Relaxed structures from a DFT study of N on O's site in amorphous InGaZnO4 of low density (5.53 g/cm³)

They can include metastable forms and reference structures, such as a clean host or a free molecule. Learned potentials proposed many of the starting structures, and made any amorphous part.

A periodic cell (Ga24In24NO95Zn24, charge -1), relaxed in HSE06:
168
Lattice="13.157 0 0 0 13.157 0 0 0 13.157" pbc="T T T"
O 7.907 12.29 0.047
O 10.465 9.854 0.108
Zn 3.562 12.961 0.287
Zn 0.404 13.09 0.341
O 8.764 4.906 0.389
In 4.821 8.455 0.396
O 3.391 1.697 0.612
O 6.464 1.747 0.636
Zn 4.989 2.934 0.552
O 2.567 4.794 0.583
Ga 9.445 13.121 0.686
In 2.208 10.248 0.787
In 7.968 3.091 0.86
O 10.791 6.951 0.857
Zn 9.447 8.352 0.982
In 6.204 11.503 0.984
In 6.87 6.198 1.116
Ga 12.013 10.245 1.082
O 3.162 8.569 1.541
O 4.025 11.531 1.496
O 12.439 11.99 1.502
In 10.672 4.741 1.555
O 0.759 6.464 1.627
O 5.895 4.386 1.655
Ga 0.11 2.452 1.76
O 11.594 2.875 2.13
O 5.829 7.807 2.18
O 1.045 0.915 2.312
Ga 1.977 5.308 2.308
Zn 12.263 7.196 2.265
O 9.796 0.26 2.388
Zn 2.716 1.996 2.426
O 11.882 9.133 2.578
O 1.393 3.532 2.7
O 8.94 3.523 2.741
O 8.074 6.342 2.727
O 1.401 10.669 2.662
O 9.022 8.97 2.81
O 6.668 11.018 2.852
Zn 10.197 2.03 3.085
Ga 4.919 4.529 3.234
O 3.562 5.787 3.164
O 4.276 2.8 3.266
O 11.512 5.594 3.302
In 0.326 12.365 3.332
In 4.019 8.009 3.357
Zn 3.692 11.854 3.4
In 7.407 8.096 3.714
Ga 10.51 9.364 3.801
O 4.976 0.054 4.044
In 8.172 4.974 4.203
O 2.055 7.97 4.188
Ga 1.842 9.82 4.232
Ga 6.555 12.185 4.201
Zn 9.879 12.671 4.162
O 3.686 10.07 4.294
O 2.151 12.516 4.478
O 7.994 0.001 4.718
Ga 4.637 1.719 4.735
Ga 12.306 4.806 4.744
O 5.965 4.955 4.702
O 10.165 10.895 4.734
Zn 1.501 3.259 4.84
O 12.146 12.961 4.821
O 1.04 5.192 4.894
O 5.605 8.202 4.863
O 10.208 1.531 4.963
O 12.733 2.983 5.183
O 8.236 6.847 5.33
O 11.038 8.396 5.292
O 0.524 10.345 5.339
O 2.864 1.995 5.413
Ga 1.872 6.74 5.528
In 8.261 1.772 5.686
Zn 4.986 9.915 5.734
O 6.361 11.187 5.719
Ga 11.893 1.429 5.826
O 6.024 2.184 5.784
Zn 5.424 6.548 5.775
O 8.319 3.817 5.89
Ga 2.201 0.346 5.98
Zn 12.729 8.881 6.066
O 11.499 5.565 6.198
O 3.521 6.446 6.295
Zn 12.9 11.82 6.303
In 9.957 7.009 6.437
Zn 10.114 10.416 6.555
O 0.676 7.491 6.685
O 0.558 0.385 6.839
In 6.445 3.938 6.806
Zn 7.207 12.255 7.006
O 8.175 0.849 7.549
O 11.911 10.57 7.528
O 11.219 1.416 7.61
O 5.946 5.852 7.585
O 4.417 10.241 7.615
O 3.076 13.122 7.579
In 12.952 5.877 7.706
O 9.648 8.812 7.694
O 8.747 11.305 7.758
O 8.949 5.997 8.133
O 6.897 8.556 8.054
In 3.574 6.047 8.31
Ga 4.316 11.97 8.288
Zn 9.708 13.153 8.313
O 5.926 12.833 8.394
O 1.586 5.538 8.522
Ga 7.317 6.758 8.476
O 6.625 3.014 8.618
O 11.539 7.117 8.586
Ga 8.311 9.73 8.606
O 0.672 2.607 8.658
Ga 11.99 2.641 8.776
O 11.635 4.45 8.788
Zn 11.278 8.966 8.813
Ga 5.22 9.087 8.778
In 1.49 0.74 8.864
Ga 6.912 1.196 8.989
Ga 10.439 5.767 9.207
Zn 12.235 11.547 9.235
O 3.864 4.291 9.289
O 3.976 7.841 9.377
Zn 1.858 3.922 9.526
O 0.667 12.304 9.796
O 10.582 12.39 9.828
O 3.698 11.766 10.047
O 6.033 9.882 10.175
O 8.211 0.741 10.319
In 5.494 3.575 10.327
O 7.136 6.897 10.293
O 8.811 9.713 10.404
O 11.539 2.224 10.527
O 1.439 9.327 10.495
O 11.8 9.867 10.46
O 2.598 1.433 10.57
O 5.703 1.478 10.552
Zn 4.17 0.386 10.74
Zn 1.905 11.288 10.828
Ga 2.877 8.249 10.86
O 10.029 6.065 10.955
In 10.123 0.942 11.134
O 1.11 4.05 11.336
In 7.281 8.724 11.421
Zn 4.92 10.83 11.42
Ga 13.079 8.97 11.48
In 10.193 10.88 11.461
O 7.046 3.938 11.619
In 8.135 5.616 11.636
O 2.594 6.645 11.711
O 12.739 7.199 11.668
Zn 12.426 3.248 11.876
In 7.015 0.723 12.072
O 4.212 3.761 12.054
O 3.592 9.463 12.088
In 2.284 2.632 12.247
Ga 11.25 6.299 12.333
O 5.209 12.565 12.35
Ga 3.807 5.502 12.548
O 10.651 12.617 12.52
In 0.821 5.741 12.722
O 1.919 12.044 12.741
O 5.273 6.544 12.834
O 9.118 1.633 12.941
O 8.025 7.488 12.926
O 6.223 9.814 12.902
N 12.026 4.729 13.001
O 0.37 1.915 13.111
O 0.266 9.678 13.147
